Relaxed structures: Pnma MgB4(001) on Pnma BiCuS2(001)

3 cells of MgB4(001) on 3 of BiCuS2(001), with [1-10] along [1-10]; the film is strained by +4.4% and −3.7% in the plane and −0.5% along its normal. The learned potential PET-MAD placed the film on the substrate, for up to three pairs of terminations. DFT then relaxed up to 6 Å on each side of the interface, with the rest of the substrate held and the rest of the film rigid, and the same atoms of each slab alone.

The interface (144 B, 24 Bi, 24 Cu, 36 Mg and 48 S atoms), relaxed in r2SCAN+rVV10:
276
Lattice="3.8918 6.1787 0 -7.7835 6.1787 0 0 0 64" pbc="T T F"
S -4.865 5.334 7.208
S -0.973 5.334 7.208
S 2.918 5.334 7.208
Cu -0.971 1.258 7.903
Cu -4.863 7.437 7.903
Cu -0.971 7.437 7.903
S 0.976 2.244 8.384
S -2.916 8.422 8.384
S 0.976 8.423 8.384
Bi -2.92 4.765 8.907
Bi 0.972 4.765 8.907
Bi -2.92 10.944 8.907
Bi -0.976 1.469 10.884
Bi -4.868 7.648 10.884
Bi -0.976 7.648 10.884
S -4.865 3.982 11.361
S -0.973 3.983 11.361
S -4.865 10.161 11.361
Cu -2.919 4.657 12.422
Cu 0.973 4.658 12.422
Cu -2.919 10.836 12.422
S -6.811 6.933 12.537
S -2.919 6.933 12.537
S 0.973 6.933 12.537
S -2.919 3.844 14.553
S 0.973 3.844 14.553
S -2.919 10.022 14.553
Cu 0.973 1.568 14.668
Cu -2.919 7.747 14.668
Cu 0.973 7.747 14.668
S -0.973 0.854 15.719
S -4.865 7.033 15.719
S -0.973 7.033 15.719
Bi -4.865 4.52 16.251
Bi -0.973 4.52 16.251
Bi -4.865 10.699 16.251
Bi 0.973 1.659 18.031
Bi -2.919 7.837 18.031
Bi 0.973 7.837 18.031
S -2.919 5.324 18.563
S 0.973 5.324 18.563
S -2.919 11.503 18.563
Cu -4.865 4.611 19.614
Cu -0.973 4.611 19.614
Cu -4.865 10.789 19.614
S -0.973 2.335 19.729
S -4.865 8.514 19.729
S -0.973 8.514 19.729
S -4.865 5.424 21.746
S -0.973 5.424 21.746
S 2.919 5.424 21.746
Cu -0.973 1.521 21.86
Cu -4.865 7.7 21.86
Cu -0.973 7.7 21.86
S 0.973 2.235 22.911
S -2.919 8.414 22.911
S 0.973 8.414 22.911
Bi -2.919 4.748 23.443
Bi 0.973 4.748 23.443
Bi -2.919 10.927 23.443
Bi -0.973 1.431 25.223
Bi -4.865 7.609 25.223
Bi -0.973 7.609 25.223
S -4.865 3.944 25.755
S -0.973 3.944 25.755
S -4.865 10.122 25.755
Cu -2.919 4.657 26.806
Cu 0.973 4.658 26.806
Cu -2.919 10.836 26.806
S -6.811 6.933 26.921
S -2.919 6.933 26.921
S 0.973 6.933 26.921
S -2.919 3.844 28.938
S 0.973 3.844 28.938
S -2.919 10.022 28.938
Cu 0.973 1.568 29.053
Cu -2.919 7.747 29.053
Cu 0.973 7.747 29.053
S -0.983 0.876 30.04
S -0.921 6.943 29.951
S -4.902 6.994 30.064
Bi -4.892 10.767 30.601
Bi -4.828 4.48 30.692
Bi -1.023 4.502 30.669
Bi -2.768 7.823 31.978
Bi 0.933 1.697 32.182
S -2.854 5.386 32.797
S -6.76 5.456 33.049
S 0.991 5.365 33.34
S -4.693 8.587 33.59
Bi 1.38 7.876 33.734
S -1.04 8.916 33.748
Cu -4.796 5.037 34.321
Cu -1.131 5.999 34.296
Cu -4.602 10.757 34.421
S 0.303 2.423 34.844
Mg -5.565 7.155 35.673
Mg 0.44 4.803 35.937
B -3.801 5.599 36.078
B -2.021 6.09 36.12
B 1.397 7.696 36.132
Mg -0.659 9.05 36.147
B -0.839 2.041 36.285
B -5.085 9.723 36.309
B -3.49 10.236 36.372
B 3.045 5.112 36.635
B -3.378 7.105 36.7
B -2.159 3.026 36.791
B -2.667 4.567 36.762
B 2.522 6.645 36.766
B -3.915 8.658 36.763
B -0.156 1.382 37.741
B -1.431 5.489 37.699
B -1.876 7.087 37.662
B -2.624 9.648 37.696
B -3.12 11.265 37.68
B -0.637 2.975 37.755
Mg -4.665 5.188 38.191
Mg 0.45 7.002 38.188
Mg 1.674 2.89 38.257
B -0.234 4.509 38.346
B 3.212 5.957 38.309
B -6.702 6.603 38.308
B -3.229 8.001 38.32
B -1.501 8.63 38.348
B -1.978 3.907 38.374
B -2.838 3.46 39.812
B 0.629 4.897 39.807
B 2.357 5.49 39.768
B -5.858 6.965 39.804
B -4.125 7.583 39.779
B -0.669 9.021 39.813
Mg -0.876 2.017 39.893
Mg -2.116 6.099 39.854
Mg -3.407 10.229 39.858
B 1.987 3.964 40.433
B -4.496 6.035 40.438
B 1.178 6.506 40.435
B 0.681 8.084 40.431
B -4.013 4.452 40.453
B -5.302 8.568 40.453
B 0.434 3.983 41.368
B -0.05 5.564 41.362
B -6.052 6.043 41.368
B -6.537 7.624 41.362
B -0.863 8.102 41.368
B -1.348 9.684 41.362
Mg -1.946 3.926 41.935
Mg 3.243 5.986 41.935
Mg -3.243 8.045 41.935
B 0.082 2.437 42.023
B 1.814 3.057 42.002
B -4.672 5.116 42.002
B -1.215 6.556 42.023
B 0.517 7.176 42.002
B -2.512 10.675 42.023
B -0.78 2.027 43.489
B -3.809 5.527 43.469
B -2.077 6.146 43.489
B 1.38 7.586 43.469
B -5.107 9.646 43.469
B -3.375 10.265 43.489
Mg 0.649 4.954 43.556
Mg -5.837 7.014 43.556
Mg -0.648 9.073 43.556
B -2.162 2.953 44.126
B -2.647 4.534 44.133
B 3.027 5.012 44.126
B 2.542 6.594 44.133
B -3.46 7.072 44.126
B -3.945 8.653 44.133
B -0.115 1.372 45.039
B -0.595 2.954 45.046
B -1.412 5.491 45.039
B -1.892 7.073 45.046
B -2.709 9.61 45.039
B -3.189 11.192 45.046
Mg 1.773 3.015 45.613
Mg -4.713 5.075 45.613
Mg 0.476 7.134 45.613
B -1.978 3.879 45.68
B -0.247 4.499 45.702
B 3.212 5.939 45.68
B -6.733 6.558 45.702
B -3.275 7.998 45.68
B -1.544 8.618 45.702
B -2.842 3.466 47.146
B 2.347 5.526 47.146
B -4.139 7.586 47.146
Mg -0.818 1.982 47.234
B 0.616 4.91 47.169
Mg -2.115 6.102 47.234
B -5.871 6.97 47.169
B -0.682 9.029 47.169
Mg -3.412 10.221 47.234
B 1.999 3.983 47.8
B -4.007 4.46 47.809
B -4.488 6.043 47.8
B 1.182 6.52 47.809
B 0.701 8.102 47.8
B -5.304 8.579 47.809
B 0.434 3.983 48.724
B -0.05 5.564 48.718
B -6.052 6.043 48.724
B -6.537 7.624 48.718
B -0.863 8.102 48.724
B -1.348 9.684 48.718
Mg -1.946 3.926 49.291
Mg 3.243 5.986 49.291
Mg -3.243 8.045 49.291
B 0.082 2.437 49.379
B 1.814 3.057 49.358
B -4.672 5.116 49.358
B -1.215 6.556 49.379
B 0.517 7.176 49.358
B -2.512 10.675 49.379
B -0.78 2.027 50.845
B -3.809 5.527 50.825
B -2.077 6.146 50.845
B 1.38 7.586 50.825
B -5.107 9.646 50.825
B -3.375 10.265 50.845
Mg 0.649 4.954 50.912
Mg -5.837 7.014 50.912
Mg -0.648 9.073 50.912
B -2.162 2.953 51.482
B -2.647 4.534 51.489
B 3.027 5.012 51.482
B 2.542 6.594 51.489
B -3.46 7.072 51.482
B -3.945 8.653 51.489
B -0.11 1.362 52.395
B -0.6 2.943 52.399
B -1.407 5.481 52.395
B -1.897 7.062 52.399
B -2.705 9.601 52.395
B -3.194 11.181 52.399
Mg 1.77 3.007 52.967
B -1.974 3.86 53.045
Mg -4.716 5.067 52.967
B 3.215 5.92 53.045
Mg 0.473 7.126 52.967
B -3.271 7.979 53.045
B -0.242 4.482 53.057
B -6.728 6.542 53.057
B -1.539 8.601 53.057
B -2.828 3.464 54.522
B 0.633 4.896 54.493
B 2.361 5.524 54.522
B -5.853 6.956 54.493
B -4.125 7.583 54.522
B -0.664 9.015 54.493
Mg -0.86 1.985 54.586
Mg -2.158 6.104 54.586
Mg -3.455 10.223 54.586
B 1.987 3.988 55.167
B -3.996 4.446 55.188
B -4.499 6.047 55.167
B 1.193 6.505 55.188
B 0.69 8.107 55.167
B -5.293 8.565 55.188
B 0.405 4.015 56.095
B -0.115 5.544 56.089
B -6.081 6.074 56.095
B -6.601 7.603 56.089
B -0.892 8.134 56.095
B -1.412 9.663 56.089
B 1.615 2.975 56.492
B -4.871 5.035 56.492
B 0.318 7.094 56.492
B -0.026 2.458 56.666
B -1.323 6.577 56.666
B -2.621 10.696 56.666
Mg -1.883 4.037 56.793
Mg 3.306 6.096 56.793
Mg -3.18 8.156 56.793

The strained slab of Pnma MgB4(001) alone (144 B and 36 Mg atoms), relaxed in r2SCAN+rVV10:
180
Lattice="3.8918 6.1787 0 -7.7835 6.1787 0 0 0 34.56" pbc="T T F"
Mg 0.704 5.016 6.941
Mg -5.782 7.076 6.941
Mg -0.593 9.135 6.941
B -3.882 5.602 7.038
B 1.307 7.662 7.038
B -5.179 9.721 7.038
B -0.991 1.983 7.223
B -2.288 6.102 7.223
B -3.585 10.221 7.223
B -2.185 3.034 7.595
B -2.707 4.549 7.616
B 3.004 5.093 7.595
B 2.482 6.609 7.616
B -3.482 7.153 7.595
B -4.004 8.668 7.616
B -0.102 1.41 8.554
B -0.589 3.01 8.553
B -1.399 5.529 8.554
B -1.886 7.129 8.553
B -2.696 9.648 8.554
B -3.184 11.248 8.553
Mg 1.738 2.994 9.106
Mg -4.748 5.053 9.106
Mg 0.441 7.113 9.106
B -1.913 3.936 9.226
B -0.206 4.548 9.182
B 3.276 5.996 9.226
B -6.692 6.608 9.182
B -3.21 8.056 9.227
B -1.503 8.667 9.182
Mg -0.822 2.009 10.738
B -2.802 3.489 10.659
B 0.655 4.936 10.657
B 2.387 5.549 10.659
Mg -2.119 6.128 10.738
B -5.832 6.996 10.657
B -4.099 7.608 10.659
B -0.643 9.055 10.657
Mg -3.417 10.248 10.738
B 2.005 4.001 11.292
B -3.987 4.481 11.308
B -4.481 6.061 11.292
B 1.202 6.541 11.308
B 0.708 8.12 11.292
B -5.285 8.6 11.308
B 0.453 4.014 12.225
B -0.031 5.596 12.218
B -6.033 6.074 12.225
B -6.517 7.655 12.218
B -0.844 8.133 12.225
B -1.328 9.715 12.218
Mg -1.927 3.958 12.791
Mg 3.262 6.017 12.791
Mg -3.224 8.077 12.791
B 0.101 2.468 12.88
B 1.833 3.088 12.859
B -4.653 5.148 12.859
B -1.196 6.587 12.88
B 0.536 7.207 12.859
B -2.493 10.706 12.88
B -0.761 2.058 14.346
B -3.79 5.558 14.325
B -2.058 6.177 14.346
B 1.399 7.618 14.325
B -5.087 9.677 14.325
B -3.356 10.296 14.346
Mg 0.668 4.985 14.413
Mg -5.818 7.045 14.413
Mg -0.629 9.104 14.413
B -2.143 2.984 14.983
B -2.628 4.566 14.989
B 3.046 5.044 14.983
B 2.561 6.625 14.989
B -3.44 7.103 14.983
B -3.925 8.685 14.989
B -0.095 1.403 15.895
B -0.575 2.986 15.902
B -1.393 5.522 15.895
B -1.873 7.105 15.902
B -2.69 9.642 15.895
B -3.17 11.224 15.902
Mg 1.793 3.046 16.47
B -1.958 3.91 16.537
Mg -4.694 5.106 16.47
B 3.231 5.97 16.537
Mg 0.495 7.166 16.47
B -3.256 8.03 16.537
B -0.227 4.53 16.558
B -6.714 6.589 16.558
B -1.525 8.649 16.558
B -2.822 3.498 18.002
B 0.635 4.942 18.025
B 2.367 5.557 18.002
B -5.851 7.001 18.025
B -4.12 7.617 18.002
B -0.662 9.061 18.025
Mg -0.798 2.014 18.09
Mg -2.096 6.133 18.09
Mg -3.393 10.252 18.09
B 2.018 4.014 18.657
B -3.987 4.492 18.665
B -4.468 6.074 18.657
B 1.202 6.551 18.665
B 0.721 8.133 18.657
B -5.285 8.611 18.665
B 0.453 4.014 19.58
B -0.031 5.596 19.574
B -6.033 6.074 19.58
B -6.517 7.655 19.574
B -0.844 8.133 19.58
B -1.328 9.715 19.574
Mg -1.927 3.958 20.147
Mg 3.262 6.017 20.147
Mg -3.224 8.077 20.147
B 0.101 2.468 20.236
B 1.833 3.088 20.215
B -4.653 5.148 20.215
B -1.196 6.587 20.236
B 0.536 7.207 20.215
B -2.493 10.706 20.236
B -0.761 2.058 21.702
B -3.79 5.558 21.681
B -2.058 6.177 21.702
B 1.399 7.618 21.681
B -5.087 9.677 21.681
B -3.356 10.296 21.702
Mg 0.668 4.985 21.769
Mg -5.818 7.045 21.769
Mg -0.629 9.104 21.769
B -2.143 2.984 22.338
B -2.628 4.566 22.345
B 3.046 5.044 22.338
B 2.561 6.625 22.345
B -3.44 7.103 22.338
B -3.925 8.685 22.345
B -0.091 1.394 23.251
B -0.58 2.974 23.255
B -1.388 5.513 23.251
B -1.878 7.093 23.255
B -2.686 9.632 23.251
B -3.175 11.212 23.255
Mg 1.789 3.039 23.823
Mg -4.697 5.098 23.823
Mg 0.492 7.158 23.823
B -1.955 3.891 23.901
B -0.223 4.513 23.913
B 3.234 5.951 23.901
B -6.709 6.573 23.913
B -3.252 8.01 23.901
B -1.52 8.633 23.913
B 0.652 4.927 25.349
B -5.834 6.987 25.349
B -0.645 9.047 25.349
Mg -0.841 2.016 25.442
B -2.809 3.495 25.378
B 2.38 5.555 25.378
Mg -2.138 6.136 25.442
B -4.106 7.615 25.378
Mg -3.436 10.255 25.442
B 2.006 4.019 26.023
B -3.977 4.477 26.044
B -4.48 6.079 26.023
B 1.212 6.537 26.044
B 0.709 8.138 26.023
B -5.274 8.596 26.044
B -0.096 5.575 26.945
B -6.582 7.635 26.945
B -1.393 9.694 26.945
B 0.424 4.046 26.951
B -6.062 6.106 26.951
B -0.873 8.165 26.951
B 1.635 3.006 27.348
B -4.852 5.066 27.348
B 0.337 7.126 27.348
B -0.007 2.489 27.522
B -1.304 6.608 27.522
B -2.601 10.727 27.522
Mg -1.863 4.068 27.649
Mg 3.325 6.128 27.649
Mg -3.161 8.187 27.649

The interface (144 B, 24 Bi, 24 Cu, 36 Mg and 48 S atoms), relaxed in r2SCAN+rVV10:
276
Lattice="3.8918 6.1787 0 -7.7835 6.1787 0 0 0 64" pbc="T T F"
S -4.865 5.334 7.219
S -0.973 5.334 7.219
S 2.918 5.334 7.219
Cu -0.971 1.258 7.914
Cu -4.863 7.437 7.914
Cu -0.971 7.437 7.914
S 0.976 2.244 8.394
S -2.916 8.422 8.394
S 0.976 8.423 8.394
Bi -2.92 4.765 8.917
Bi 0.972 4.765 8.917
Bi -2.92 10.944 8.917
Bi -0.976 1.469 10.895
Bi -4.868 7.648 10.895
Bi -0.976 7.648 10.895
S -4.865 3.982 11.371
S -0.973 3.983 11.371
S -4.865 10.161 11.371
Cu -2.919 4.657 12.432
Cu 0.973 4.658 12.432
Cu -2.919 10.836 12.432
S -6.811 6.933 12.547
S -2.919 6.933 12.547
S 0.973 6.933 12.547
S -2.919 3.844 14.564
S 0.973 3.844 14.564
S -2.919 10.022 14.564
Cu 0.973 1.568 14.679
Cu -2.919 7.747 14.679
Cu 0.973 7.747 14.679
S -0.973 0.854 15.73
S -4.865 7.033 15.73
S -0.973 7.033 15.73
Bi -4.865 4.52 16.262
Bi -0.973 4.52 16.262
Bi -4.865 10.699 16.262
Bi 0.973 1.659 18.042
Bi -2.919 7.837 18.042
Bi 0.973 7.837 18.042
S -2.919 5.324 18.574
S 0.973 5.324 18.574
S -2.919 11.503 18.574
Cu -4.865 4.611 19.625
Cu -0.973 4.611 19.625
Cu -4.865 10.789 19.625
S -0.973 2.335 19.739
S -4.865 8.514 19.739
S -0.973 8.514 19.739
S -4.865 5.424 21.756
S -0.973 5.424 21.756
S 2.919 5.424 21.756
Cu -0.973 1.521 21.871
Cu -4.865 7.7 21.871
Cu -0.973 7.7 21.871
S 0.973 2.235 22.922
S -2.919 8.414 22.922
S 0.973 8.414 22.922
Bi -2.919 4.748 23.454
Bi 0.973 4.748 23.454
Bi -2.919 10.927 23.454
Bi -0.973 1.431 25.234
Bi -4.865 7.609 25.234
Bi -0.973 7.609 25.234
S -4.865 3.944 25.766
S -0.973 3.944 25.766
S -4.865 10.122 25.766
Cu -2.919 4.657 26.817
Cu 0.973 4.658 26.817
Cu -2.919 10.836 26.817
S -6.811 6.933 26.931
S -2.919 6.933 26.931
S 0.973 6.933 26.931
S -2.919 3.844 28.948
S 0.973 3.844 28.948
S -2.919 10.022 28.948
Cu 0.973 1.568 29.063
Cu -2.919 7.747 29.063
Cu 0.973 7.747 29.063
S -0.927 6.988 30.048
S -4.889 7.046 30.076
S -0.947 0.882 30.15
Bi -4.811 4.532 30.631
Bi -4.879 10.7 30.566
Bi -0.976 4.478 30.757
Bi -2.819 8.02 32.095
Bi 1.002 7.757 32.406
Bi 1.108 1.852 32.495
S -2.92 5.464 32.723
S 0.768 5.257 33.18
S -6.571 5.728 33.572
S -4.53 8.768 33.938
S -1 8.764 33.894
Cu 3.071 4.922 34.237
S -1.222 2.522 34.296
Cu -4.354 4.781 34.48
Cu -1.436 4.901 34.48
B -4.25 7.989 35.703
B -3.692 6.37 35.797
B -2.374 2.29 35.886
B -2.689 3.95 35.959
B 2.499 5.894 36.087
Mg -6.423 6.625 36.096
Mg -1.051 7.715 36.122
B 2.697 4.285 36.171
Mg 0.456 4.572 36.289
B -3.974 4.909 36.545
B -2.249 5.541 36.456
B 1.198 6.951 36.503
B -5.444 8.903 36.579
B -3.738 9.479 36.607
B -1.016 1.205 36.729
B -4.863 4.423 37.94
B -1.396 5.928 37.949
B -2.686 10.006 37.877
B -0.102 1.807 38.011
B 0.32 6.527 37.992
Mg -3.531 7.311 37.96
Mg -2.103 3.184 38.054
B -6.175 8.519 38.053
Mg 3.146 5.248 38.172
B -6.208 5.386 38.546
B -1.492 9.013 38.542
B 0.275 3.344 38.618
B -0.22 4.911 38.608
B -6.701 6.949 38.643
B -1.047 7.448 38.599
B -4.196 3.776 39.506
B -4.696 5.356 39.524
B 0.99 5.844 39.545
B 1.796 3.304 39.571
B 0.499 7.428 39.554
B -5.504 7.886 39.57
Mg -1.028 1.298 40.126
Mg -2.309 5.44 40.087
Mg -3.554 9.464 40.085
B -3.026 2.792 40.2
B 0.439 4.232 40.189
B 2.161 4.846 40.223
B -6.047 6.263 40.184
B -4.316 6.899 40.196
B -0.867 8.355 40.166
B -0.429 3.809 41.644
B -6.915 5.869 41.644
B -1.726 7.928 41.644
B -2.16 3.193 41.667
Mg -4.891 4.385 41.733
B 3.028 5.253 41.667
Mg 0.298 6.444 41.733
B -3.458 7.312 41.667
Mg -6.188 8.504 41.733
B -0.296 0.684 42.308
B -0.777 2.266 42.299
B -1.594 4.803 42.308
B -2.075 6.385 42.299
B -2.891 8.922 42.308
B -3.372 10.504 42.299
B -2.342 2.266 43.223
B -2.826 3.848 43.216
B 2.363 5.907 43.216
B -3.639 6.385 43.223
B -4.124 7.967 43.216
B -4.937 10.504 43.223
Mg 0.467 4.269 43.789
Mg -6.019 6.328 43.789
Mg -0.83 8.388 43.789
B -0.962 1.34 43.857
B -3.991 4.839 43.878
B -2.259 5.459 43.857
B 1.198 6.898 43.878
B -5.288 8.958 43.878
B -3.556 9.578 43.857
B -0.099 1.75 45.323
B -4.854 4.429 45.344
B -1.396 5.869 45.323
B 0.335 6.489 45.344
B -6.151 8.548 45.344
B -2.694 9.988 45.323
Mg -2.127 3.237 45.411
Mg 3.062 5.297 45.411
Mg -3.424 7.356 45.411
B 0.251 3.295 45.981
B -0.234 4.877 45.987
B -6.236 5.355 45.981
B -6.721 6.936 45.987
B -1.047 7.414 45.981
B -1.532 8.996 45.987
B 1.818 3.297 46.901
B -4.188 3.774 46.893
B -4.668 5.356 46.901
B 1.001 5.834 46.893
B 0.521 7.416 46.901
B -5.485 7.893 46.893
Mg -1.003 1.298 47.468
B 0.435 4.222 47.535
Mg -2.3 5.417 47.468
B -6.051 6.281 47.535
B -0.862 8.341 47.535
Mg -3.597 9.536 47.468
B -3.023 2.781 47.556
B 2.166 4.841 47.556
B -4.32 6.901 47.556
B -2.16 3.193 49.023
B -0.429 3.809 49
B 3.028 5.253 49.023
B -6.915 5.869 49
B -3.458 7.312 49.023
B -1.726 7.928 49
Mg -4.891 4.385 49.088
Mg 0.298 6.444 49.088
Mg -6.188 8.504 49.088
B -0.296 0.684 49.663
B -0.777 2.266 49.655
B -1.594 4.803 49.663
B -2.075 6.385 49.655
B -2.891 8.922 49.663
B -3.372 10.504 49.655
B -2.342 2.266 50.578
B -2.826 3.848 50.572
B 2.363 5.907 50.572
B -3.639 6.385 50.578
B -4.124 7.967 50.572
B -4.937 10.504 50.578
Mg 0.467 4.269 51.145
Mg -6.019 6.328 51.145
Mg -0.83 8.388 51.145
B -0.962 1.34 51.213
B -3.991 4.839 51.234
B -2.259 5.459 51.213
B 1.198 6.898 51.234
B -5.288 8.958 51.234
B -3.556 9.578 51.213
B -0.089 1.749 52.672
B -4.856 4.433 52.701
B -1.386 5.868 52.672
B 0.333 6.492 52.701
B -6.153 8.552 52.701
B -2.683 9.987 52.672
Mg -2.135 3.198 52.787
Mg 3.054 5.257 52.787
Mg -3.432 7.317 52.787
B 0.254 3.288 53.353
B -0.234 4.866 53.353
B -6.232 5.347 53.353
B -6.72 6.925 53.353
B -1.043 7.407 53.353
B -1.531 8.985 53.353
B 1.793 3.263 54.29
B -4.192 3.749 54.254
B -4.693 5.322 54.29
B 0.997 5.809 54.254
B 0.496 7.382 54.29
B -5.489 7.868 54.254
Mg -1.061 1.264 54.74
Mg -2.358 5.383 54.74
Mg -3.655 9.502 54.74
B 0.463 4.209 54.914
B -6.023 6.269 54.914
B -0.834 8.328 54.914
B -3.028 2.749 54.957
B 2.161 4.809 54.957
B -4.326 6.868 54.957
B -2.061 3.23 56.299
B 3.128 5.289 56.299
B -3.359 7.349 56.299
B -0.391 3.788 56.387
B -6.877 5.848 56.387
B -1.688 7.907 56.387
Mg -4.844 4.142 56.55
Mg 0.345 6.201 56.55
Mg -6.141 8.261 56.55
B -0.762 2.222 56.844
B -2.059 6.341 56.844
B -3.356 10.46 56.844
B -0.388 0.686 56.855
B -1.685 4.805 56.855
B -2.982 8.924 56.855

The strained slab of Pnma MgB4(001) alone (144 B and 36 Mg atoms), relaxed in r2SCAN+rVV10:
180
Lattice="3.8918 6.1787 0 -7.7835 6.1787 0 0 0 34.56" pbc="T T F"
B -2.522 2.209 6.844
B -2.642 3.831 6.82
B 2.667 4.269 6.844
B 2.547 5.891 6.82
B -3.82 6.328 6.844
B -3.939 7.95 6.82
Mg 0.265 4.592 7.106
Mg -6.221 6.651 7.106
Mg -1.032 8.711 7.106
B -4.076 4.825 7.32
B 1.113 6.884 7.32
B -5.373 8.944 7.32
B -1.04 1.176 7.482
B -2.337 5.295 7.482
B -3.634 9.414 7.482
B -0.106 1.778 8.807
B -4.891 4.406 8.816
B -1.403 5.898 8.807
B 0.298 6.466 8.816
B -6.188 8.525 8.816
B -2.7 10.017 8.807
Mg -2.063 3.168 8.936
Mg 3.126 5.227 8.936
Mg -3.36 7.287 8.936
B 0.272 3.323 9.422
B -6.214 5.383 9.422
B -1.025 7.442 9.422
B -0.214 4.889 9.47
B -6.7 6.948 9.47
B -1.512 9.008 9.47
B 1.806 3.291 10.377
B -4.189 3.767 10.373
B -4.68 5.351 10.377
B 1 5.826 10.373
B 0.509 7.41 10.377
B -5.486 7.886 10.373
Mg -1.004 1.259 10.955
B -3.015 2.772 11.045
B 0.454 4.211 11.021
B 2.174 4.832 11.045
Mg -2.302 5.378 10.955
B -6.032 6.27 11.021
B -4.312 6.892 11.045
B -0.843 8.33 11.021
Mg -3.599 9.497 10.955
B -2.148 3.178 12.508
B -0.416 3.793 12.485
B 3.041 5.237 12.508
B -6.902 5.853 12.485
B -3.445 7.297 12.508
B -1.713 7.913 12.485
Mg -4.878 4.369 12.573
Mg 0.311 6.429 12.573
Mg -6.175 8.488 12.573
B -0.284 0.668 13.148
B -0.765 2.251 13.139
B -1.581 4.787 13.148
B -2.062 6.37 13.139
B -2.878 8.907 13.148
B -3.359 10.489 13.139
B -2.329 2.251 14.063
B -2.814 3.832 14.057
B 2.375 5.892 14.057
B -3.627 6.37 14.063
B -4.111 7.951 14.057
B -4.924 10.489 14.063
Mg 0.48 4.253 14.63
Mg -6.007 6.313 14.63
Mg -0.818 8.373 14.63
B -0.949 1.324 14.697
B -3.978 4.823 14.718
B -2.246 5.444 14.697
B 1.21 6.883 14.718
B -5.276 8.942 14.718
B -3.544 9.563 14.697
B -0.086 1.735 16.163
B -4.841 4.413 16.184
B -1.384 5.854 16.163
B 0.348 6.473 16.184
B -6.138 8.533 16.184
B -2.681 9.973 16.163
Mg -2.114 3.222 16.251
Mg 3.075 5.281 16.251
Mg -3.412 7.341 16.251
B 0.263 3.28 16.821
B -0.222 4.861 16.828
B -6.223 5.339 16.821
B -6.708 6.921 16.828
B -1.034 7.399 16.821
B -1.519 8.98 16.828
B 1.831 3.281 17.741
B -4.175 3.759 17.733
B -4.655 5.341 17.741
B 1.014 5.818 17.733
B 0.534 7.4 17.741
B -5.472 7.878 17.733
Mg -0.99 1.283 18.308
Mg -2.287 5.402 18.308
Mg -3.584 9.521 18.308
B -3.01 2.766 18.397
B 0.448 4.206 18.375
B 2.179 4.826 18.397
B -6.038 6.266 18.375
B -4.307 6.885 18.397
B -0.849 8.325 18.375
B -0.416 3.793 19.84
B -6.902 5.853 19.84
B -1.713 7.913 19.84
B -2.148 3.178 19.863
Mg -4.878 4.369 19.928
B 3.041 5.237 19.863
Mg 0.311 6.429 19.928
B -3.445 7.297 19.863
Mg -6.175 8.488 19.928
B -0.284 0.668 20.504
B -0.765 2.251 20.495
B -1.581 4.787 20.504
B -2.062 6.37 20.495
B -2.878 8.907 20.504
B -3.359 10.489 20.495
B -2.329 2.251 21.418
B -2.814 3.832 21.412
B 2.375 5.892 21.412
B -3.627 6.37 21.418
B -4.111 7.951 21.412
B -4.924 10.489 21.418
Mg 0.48 4.253 21.985
Mg -6.007 6.313 21.985
Mg -0.818 8.373 21.985
B -0.949 1.324 22.053
B -3.978 4.823 22.074
B -2.246 5.444 22.053
B 1.21 6.883 22.074
B -5.276 8.942 22.074
B -3.544 9.563 22.053
B -0.076 1.733 23.512
B -4.843 4.417 23.541
B -1.373 5.852 23.512
B 0.346 6.477 23.541
B -6.14 8.536 23.541
B -2.671 9.971 23.512
Mg -2.122 3.182 23.628
Mg 3.067 5.242 23.628
Mg -3.42 7.301 23.628
B 0.267 3.272 24.193
B -0.221 4.85 24.194
B -6.219 5.332 24.193
B -6.707 6.91 24.194
B -1.03 7.391 24.193
B -1.518 8.969 24.194
B 1.806 3.247 25.13
B -4.179 3.733 25.094
B -4.68 5.307 25.13
B 1.01 5.793 25.094
B 0.509 7.366 25.13
B -5.477 7.853 25.094
Mg -1.048 1.248 25.58
Mg -2.345 5.367 25.58
Mg -3.642 9.486 25.58
B -3.016 2.734 25.798
B 0.476 4.194 25.755
B 2.173 4.793 25.798
B -6.01 6.253 25.755
B -4.313 6.853 25.798
B -0.821 8.313 25.755
B -2.049 3.214 27.139
B 3.14 5.274 27.139
B -3.346 7.333 27.139
B -0.379 3.773 27.227
B -6.865 5.832 27.227
B -1.676 7.892 27.227
Mg -4.831 4.126 27.39
Mg 0.358 6.186 27.39
Mg -6.129 8.245 27.39
B -0.375 0.67 27.695
B -0.749 2.206 27.684
B -1.673 4.789 27.695
B -2.046 6.325 27.684
B -2.97 8.908 27.695
B -3.344 10.444 27.684
